Relaxed structures from a DFT study of a free-standing (100) film of 6 cation layers cut from cubic (fluorite, Fm-3m) CeO2; with 1 NH3 taken up on each face per 29 Å² cell

They can include metastable forms, forms that only their symmetry keeps from distorting, and reference structures, such as a clean host or a free molecule. Many lattices were held, and may come from another functional. Learned potentials proposed many of the starting structures, and made any amorphous part.

A film (12 Ce, 6 H, 2 N and 24 O atoms), relaxed in r2SCAN+rVV10:
44
Lattice="5.4268 0 0 0 5.4268 0 0 0 32.1" pbc="T T F"
H 3.883 1.387 7.015
H 1.489 4.405 7.215
H 5.161 2.331 7.474
N 4.38 1.77 7.818
O 1.092 3.85 7.897
O 1.734 1.014 8.25
Ce 0.117 0.097 9.285
Ce 2.634 2.617 9.277
O 4.069 4.073 10.396
O 4.027 1.357 10.65
O 1.293 1.429 10.731
O 1.345 4.13 10.66
Ce 2.695 0.027 11.977
Ce 5.376 2.766 11.976
O 4.037 1.398 13.348
O 4.032 4.112 13.268
O 1.326 1.39 13.362
O 1.32 4.105 13.361
Ce 5.401 0.044 14.693
Ce 2.669 2.744 14.694
O 4.033 1.393 16.048
O 4.036 4.107 16.018
O 1.32 1.394 16.052
O 1.322 4.107 16.084
Ce 2.686 0.044 17.407
Ce 5.382 2.742 17.407
O 4.038 1.388 18.738
O 4.03 4.104 18.741
O 1.323 1.394 18.75
O 1.315 4.109 18.833
Ce 5.402 0.022 20.123
Ce 2.661 2.764 20.125
O 1.298 1.37 21.445
O 3.999 1.423 21.369
O 4.071 4.116 21.447
O 1.354 4.074 21.705
Ce 2.811 0.081 22.823
Ce 5.331 2.598 22.816
O 4.415 0.98 23.849
O 1.579 1.623 24.204
N 3.657 3.762 24.281
H 3.094 2.98 24.624
H 1.024 1.226 24.887
H 4.039 4.258 25.085

A film (12 Ce, 6 H, 2 N and 24 O atoms), relaxed in r2SCAN+rVV10:
44
Lattice="5.4268 0 0 0 5.4268 0 0 0 32.1" pbc="T T F"
H 4.035 1.202 6.987
H 0.599 2.479 7.451
H 2.854 0.336 7.704
N 3.672 0.923 7.897
O 0.866 1.75 8.019
O 1.487 4.292 8.218
Ce 0.045 0.039 9.298
Ce 2.552 2.742 9.304
O 4.026 4.073 10.432
O 1.386 1.337 10.631
O 4.085 1.368 10.693
O 1.316 4.041 10.802
Ce 5.392 2.698 12.014
Ce 2.716 5.426 12
O 1.337 1.349 13.339
O 4.054 4.064 13.289
O 4.049 1.349 13.392
O 1.343 4.065 13.441
Ce 2.688 2.708 14.724
Ce 5.42 5.42 14.724
O 4.055 4.065 16.042
O 1.341 1.35 16.061
O 4.055 1.352 16.085
O 1.342 4.063 16.135
Ce 2.709 0.002 17.438
Ce 5.403 2.699 17.438
O 4.06 1.346 18.772
O 1.345 1.354 18.774
O 4.055 4.061 18.766
O 1.341 4.068 18.873
Ce 2.685 2.721 20.156
Ce 0.002 5.409 20.153
O 4.028 1.384 21.4
O 1.335 1.311 21.477
O 4.081 4.085 21.469
O 1.377 4.028 21.741
Ce 2.853 0.05 22.846
Ce 5.37 2.571 22.853
O 4.475 0.963 23.877
O 3.828 3.801 24.232
N 1.691 1.723 24.311
H 2.471 2.286 24.656
H 4.228 4.36 24.911
H 1.194 1.34 25.113
